Relaxed structures: F-43m Li2AgSb(110) on Fd-3m Si(110)

2 cells of Li2AgSb(110) on 3 of Si(110), with [001] along [1-1-2]; the film is strained by +1.0% and +1.0% in the plane and −0.3% along its normal. The learned potential PET-MAD placed the film on the substrate, for up to three pairs of terminations. DFT then relaxed up to 6 Å on each side of the interface, with the rest of the substrate held and the rest of the film rigid, and the same atoms of each slab alone.

The interface (20 Ag, 6 H, 40 Li, 20 Sb and 72 Si atoms), relaxed in r2SCAN+rVV10:
158
Lattice="3.8403 5.431 0 -7.6806 5.431 0 0 0 60.48" pbc="T T F"
H 0.008 2.223 7.511
H -5.749 4.58 7.51
H -1.909 4.58 7.51
H 1.932 4.58 7.51
H -3.832 7.654 7.511
H 0.008 7.654 7.511
Si 0.008 1.355 8.727
Si -5.753 5.451 8.726
Si -1.913 5.451 8.726
Si 1.927 5.451 8.726
Si -3.832 6.786 8.727
Si 0.008 6.786 8.727
Si -3.835 2.723 10.627
Si 0.006 2.723 10.627
Si -5.754 4.077 10.625
Si -1.914 4.077 10.625
Si 1.927 4.077 10.625
Si -3.835 8.154 10.627
Si 0.004 1.359 12.539
Si -5.758 5.435 12.54
Si -1.918 5.435 12.54
Si 1.922 5.435 12.54
Si -3.836 6.79 12.539
Si 0.004 6.79 12.539
Si -3.84 2.716 14.454
Si 0 2.716 14.454
Si -5.76 4.073 14.454
Si -1.92 4.073 14.454
Si 1.92 4.073 14.454
Si -3.84 8.146 14.454
Si 0 1.358 16.374
Si -5.76 5.431 16.374
Si -1.92 5.431 16.374
Si 1.92 5.431 16.374
Si -3.84 6.789 16.374
Si 0 6.789 16.374
Si -3.84 2.716 18.294
Si 0 2.716 18.294
Si -5.76 4.073 18.294
Si -1.92 4.073 18.294
Si 1.92 4.073 18.294
Si -3.84 8.146 18.294
Si 0 1.358 20.214
Si -5.76 5.431 20.214
Si -1.92 5.431 20.214
Si 1.92 5.431 20.214
Si -3.84 6.789 20.214
Si 0 6.789 20.214
Si -3.84 2.716 22.134
Si 0 2.716 22.134
Si -5.76 4.073 22.134
Si -1.92 4.073 22.134
Si 1.92 4.073 22.134
Si -3.84 8.146 22.134
Si 0 1.358 24.054
Si -5.76 5.431 24.054
Si -1.92 5.431 24.054
Si 1.92 5.431 24.054
Si -3.84 6.789 24.054
Si 0 6.789 24.054
Si -0.029 2.72 25.956
Si -5.744 4.07 25.96
Si -1.941 4.069 25.986
Si 1.9 4.062 25.983
Si -0.002 8.121 25.996
Si -3.831 8.164 25.976
Si -0.028 1.345 27.84
Si -5.766 5.499 27.807
Si -1.942 5.395 27.929
Si 1.912 5.413 27.917
Si -0.037 6.746 27.941
Si -3.822 6.792 27.888
Si -3.913 2.863 29.69
Si -0.044 2.535 29.822
Si 1.827 3.944 29.778
Si -1.902 3.982 29.822
Si -5.788 4.326 29.795
Si -3.734 8.234 29.754
Li -5.805 7.351 31.593
Li -3.951 4.762 31.71
Ag -6.822 4.962 32.021
Li -0.978 2.089 32.129
Li -1.252 5.003 32.068
Sb 1.564 5.054 32.11
Sb -2.797 7.377 32.112
Ag 0.043 7.438 32.09
Li -4.529 8.798 34.08
Ag 0.293 3.536 34.248
Li -1.63 9.024 34.184
Sb -2.598 3.42 34.301
Sb -6.405 6.289 34.408
Ag -3.602 6.055 34.455
Li -0.673 6.233 34.52
Li 2.329 6.156 34.477
Li -0.665 2.122 36.659
Li -4.505 4.837 36.659
Li -1.625 4.837 36.66
Sb 1.257 4.838 36.659
Ag 0.295 7.55 36.659
Li -5.466 7.552 36.66
Sb -2.583 7.554 36.659
Ag -3.546 10.265 36.659
Sb -2.583 3.48 38.979
Ag 0.295 3.476 38.979
Sb -6.424 6.196 38.979
Ag -3.546 6.192 38.979
Li -0.665 6.195 38.98
Li 2.215 6.195 38.98
Li -4.505 8.911 38.98
Li -1.625 8.91 38.98
Li -0.665 2.122 41.3
Li -4.505 4.837 41.3
Li -1.625 4.837 41.3
Sb 1.257 4.838 41.299
Ag 0.295 7.55 41.3
Li -5.466 7.552 41.3
Sb -2.583 7.554 41.299
Ag -3.546 10.265 41.3
Sb -2.583 3.48 43.62
Ag 0.295 3.476 43.62
Sb -6.424 6.196 43.62
Ag -3.546 6.192 43.62
Li -0.665 6.195 43.62
Li 2.215 6.195 43.62
Li -4.505 8.911 43.62
Li -1.625 8.91 43.62
Li -0.665 2.122 45.94
Li -4.505 4.837 45.94
Li -1.625 4.837 45.94
Sb 1.257 4.838 45.94
Ag 0.295 7.55 45.94
Li -5.466 7.552 45.94
Sb -2.583 7.554 45.94
Ag -3.546 10.265 45.94
Sb -2.583 3.48 48.26
Ag 0.295 3.476 48.26
Sb -6.424 6.196 48.26
Ag -3.546 6.192 48.26
Li -0.665 6.195 48.26
Li 2.215 6.195 48.26
Li -4.505 8.911 48.26
Li -1.625 8.91 48.26
Li -0.736 2.034 50.439
Li -4.576 4.75 50.439
Li -1.704 4.734 50.583
Sb 1.286 4.889 50.628
Li -5.544 7.45 50.583
Sb -2.554 7.604 50.628
Ag 0.335 7.614 50.614
Ag -3.505 10.33 50.614
Ag 0.161 3.28 52.587
Ag -3.679 5.996 52.587
Li -0.749 6.075 52.688
Li -4.59 8.79 52.688
Li 2.369 6.406 52.932
Li -1.472 9.122 52.932
Sb -2.572 3.493 53.021
Sb -6.412 6.209 53.021

The strained slab of F-43m Li2AgSb(110) alone (20 Ag, 40 Li and 20 Sb atoms), relaxed in r2SCAN+rVV10:
80
Lattice="3.8403 5.431 0 -7.6806 5.431 0 0 0 34.56" pbc="T T F"
Sb 1.254 4.815 6.712
Sb -2.587 7.53 6.712
Li -1.487 5.013 6.78
Li -5.327 7.728 6.78
Li -0.776 1.946 7.024
Li -4.616 4.662 7.024
Ag 0.132 7.302 7.184
Ag -3.708 10.018 7.184
Sb -2.565 3.491 9.111
Ag 0.316 3.493 9.112
Li 2.121 6.045 9.149
Sb -6.405 6.207 9.111
Ag -3.524 6.209 9.112
Li -1.72 8.761 9.149
Li -0.759 6.048 9.298
Li -4.599 8.763 9.298
Li -0.684 2.079 11.48
Li -4.524 4.795 11.48
Li -1.644 4.795 11.48
Sb 1.238 4.796 11.48
Li -5.485 7.51 11.48
Sb -2.602 7.511 11.48
Ag 0.276 7.507 11.48
Ag -3.565 10.223 11.48
Sb -2.602 3.438 13.8
Ag 0.276 3.434 13.8
Ag -3.565 6.15 13.8
Sb -6.443 6.154 13.8
Li -0.684 6.153 13.8
Li 2.196 6.152 13.8
Li -4.524 8.868 13.8
Li -1.644 8.868 13.8
Li -0.684 2.079 16.12
Li -4.524 4.795 16.12
Li -1.644 4.795 16.12
Sb 1.238 4.796 16.12
Li -5.485 7.51 16.12
Sb -2.602 7.511 16.12
Ag 0.276 7.507 16.12
Ag -3.565 10.223 16.12
Sb -2.602 3.438 18.44
Ag 0.276 3.434 18.44
Ag -3.565 6.15 18.44
Sb -6.443 6.154 18.44
Li -0.684 6.153 18.441
Li 2.196 6.152 18.441
Li -4.524 8.868 18.441
Li -1.644 8.868 18.441
Li -0.684 2.079 20.761
Li -4.524 4.795 20.761
Li -1.644 4.795 20.761
Sb 1.238 4.796 20.76
Li -5.485 7.51 20.761
Sb -2.602 7.511 20.76
Ag 0.276 7.507 20.761
Ag -3.565 10.223 20.761
Sb -2.602 3.438 23.08
Ag 0.276 3.434 23.081
Ag -3.565 6.15 23.081
Sb -6.443 6.154 23.08
Li -0.684 6.153 23.081
Li 2.196 6.152 23.081
Li -4.524 8.868 23.081
Li -1.644 8.868 23.081
Li -0.755 1.992 25.26
Li -4.595 4.707 25.26
Li -1.723 4.692 25.404
Sb 1.267 4.847 25.449
Li -5.563 7.408 25.404
Sb -2.573 7.562 25.449
Ag 0.317 7.572 25.434
Ag -3.524 10.287 25.434
Ag 0.142 3.238 27.408
Ag -3.698 5.954 27.408
Li -0.768 6.032 27.508
Li -4.609 8.748 27.508
Sb -2.591 3.451 27.842
Sb -6.431 6.167 27.842
Li 2.35 6.364 27.752
Li -1.491 9.079 27.752
